Relaxed crystal structures

Pb4Sn11VTe16 (Cm), relaxed in r2SCAN+rVV10:
{"group": "Cm", "cell": {"a": 12.691, "b": 17.924, "c": 10.977, "beta": 125.07}, "sites": [["Pb", "2a", 0, 0, 0], ["Pb", "2a", 0.4983, 0, 0.9966], ["Pb", "4b", 0.2475, 0.2493, 0.495], ["Sn", "2a", 0.7398, 0, 0.4905], ["Sn", "4b", 0.1192, 0.124, 0.7416], ["Sn", "4b", 0.119, 0.3752, 0.7431], ["Sn", "4b", 0.3677, 0.1248, 0.2439], ["Sn", "4b", 0.3731, 0.376, 0.2456], ["Sn", "4b", 0.4909, 0.2485, 0.9879], ["V", "2a", 0.2496, 0, 0.4979], ["Te", "2a", 0.0197, 0, 0.5024], ["Te", "2a", 0.2525, 0, 0.0022], ["Te", "2a", 0.4912, 0, 0.5026], ["Te", "2a", 0.7528, 0, 0.0024], ["Te", "4b", 0.0027, 0.25, 0.5023], ["Te", "4b", 0.1287, 0.376, 0.2516], ["Te", "4b", 0.1369, 0.1163, 0.2678], ["Te", "4b", 0.2539, 0.25, 0.0022], ["Te", "4b", 0.372, 0.1188, 0.7379], ["Te", "4b", 0.3786, 0.374, 0.7516]]}

Pb3CoSn12Te16 (R3m), relaxed in r2SCAN+rVV10:
{"group": "R3m", "cell": {"a": 17.833, "c": 10.997}, "sites": [["Pb", "9b", 0.1642, 0.8358, 0], ["Co", "3a", 0, 0, 0.6573], ["Sn", "9b", 0.0828, 0.9172, 0.3381], ["Sn", "9b", 0.2506, 0.7494, 0.6666], ["Sn", "18c", 0.0851, 0.4181, 0.3346], ["Te", "3a", 0, 0, 0.1783], ["Te", "9b", 0.0777, 0.9223, 0.8333], ["Te", "9b", 0.1666, 0.8334, 0.5115], ["Te", "9b", 0.2567, 0.7433, 0.1917], ["Te", "18c", 0.0014, 0.2509, 0.1775]]}

Pb4Sn11TaTe16 (Cm), relaxed in r2SCAN+rVV10:
{"group": "Cm", "cell": {"a": 12.713, "b": 17.883, "c": 10.961, "beta": 124.43}, "sites": [["Pb", "2a", 0, 0, 0], ["Pb", "2a", 0.4986, 0, 0.9976], ["Pb", "4b", 0.2463, 0.2497, 0.4932], ["Sn", "2a", 0.727, 0, 0.484], ["Sn", "4b", 0.115, 0.1241, 0.7395], ["Sn", "4b", 0.118, 0.3749, 0.7417], ["Sn", "4b", 0.3646, 0.1258, 0.2396], ["Sn", "4b", 0.3713, 0.3761, 0.2439], ["Sn", "4b", 0.4809, 0.2454, 0.9754], ["Ta", "2a", 0.2444, 0, 0.4937], ["Te", "2a", 0.0246, 0, 0.506], ["Te", "2a", 0.2555, 0, 0.006], ["Te", "2a", 0.4885, 0, 0.5086], ["Te", "2a", 0.7565, 0, 0.0076], ["Te", "4b", 0.0057, 0.2502, 0.5068], ["Te", "4b", 0.1301, 0.3762, 0.2537], ["Te", "4b", 0.1402, 0.1151, 0.2725], ["Te", "4b", 0.2554, 0.2497, 0.0046], ["Te", "4b", 0.3733, 0.1158, 0.7356], ["Te", "4b", 0.3804, 0.3737, 0.7533]]}

Pb3FeSn12Te16 (R3m), relaxed in r2SCAN+rVV10:
{"group": "R3m", "cell": {"a": 17.861, "c": 10.971}, "sites": [["Pb", "9b", 0.1658, 0.8342, 0], ["Fe", "3a", 0, 0, 0.6664], ["Sn", "9b", 0.0827, 0.9173, 0.3346], ["Sn", "9b", 0.2505, 0.7495, 0.6636], ["Sn", "18c", 0.0848, 0.4179, 0.3319], ["Te", "3a", 0, 0, 0.173], ["Te", "9b", 0.0776, 0.9224, 0.8281], ["Te", "9b", 0.1667, 0.8333, 0.5062], ["Te", "9b", 0.2558, 0.7442, 0.1847], ["Te", "18c", 0.0009, 0.2505, 0.1727]]}

Pb4MnSn11Te16 (Cm), relaxed in r2SCAN+rVV10:
{"group": "Cm", "cell": {"a": 12.71, "b": 17.939, "c": 10.99, "beta": 124.99}, "sites": [["Pb", "2a", 0, 0, 0], ["Pb", "2a", 0.4986, 0, 0.9971], ["Pb", "4b", 0.2481, 0.2495, 0.4961], ["Mn", "2a", 0.2439, 0, 0.4924], ["Sn", "2a", 0.7408, 0, 0.4924], ["Sn", "4b", 0.1181, 0.375, 0.742], ["Sn", "4b", 0.1188, 0.1244, 0.7412], ["Sn", "4b", 0.3677, 0.1247, 0.2428], ["Sn", "4b", 0.3718, 0.376, 0.2444], ["Sn", "4b", 0.4922, 0.2483, 0.9892], ["Te", "2a", 0.0175, 0, 0.5041], ["Te", "2a", 0.2542, 0, 0.0046], ["Te", "2a", 0.4948, 0, 0.504], ["Te", "2a", 0.7544, 0, 0.0047], ["Te", "4b", 0.0043, 0.25, 0.5047], ["Te", "4b", 0.1301, 0.3762, 0.2533], ["Te", "4b", 0.1365, 0.1179, 0.2659], ["Te", "4b", 0.2554, 0.25, 0.0041], ["Te", "4b", 0.3742, 0.1201, 0.7415], ["Te", "4b", 0.3802, 0.3739, 0.7533]]}
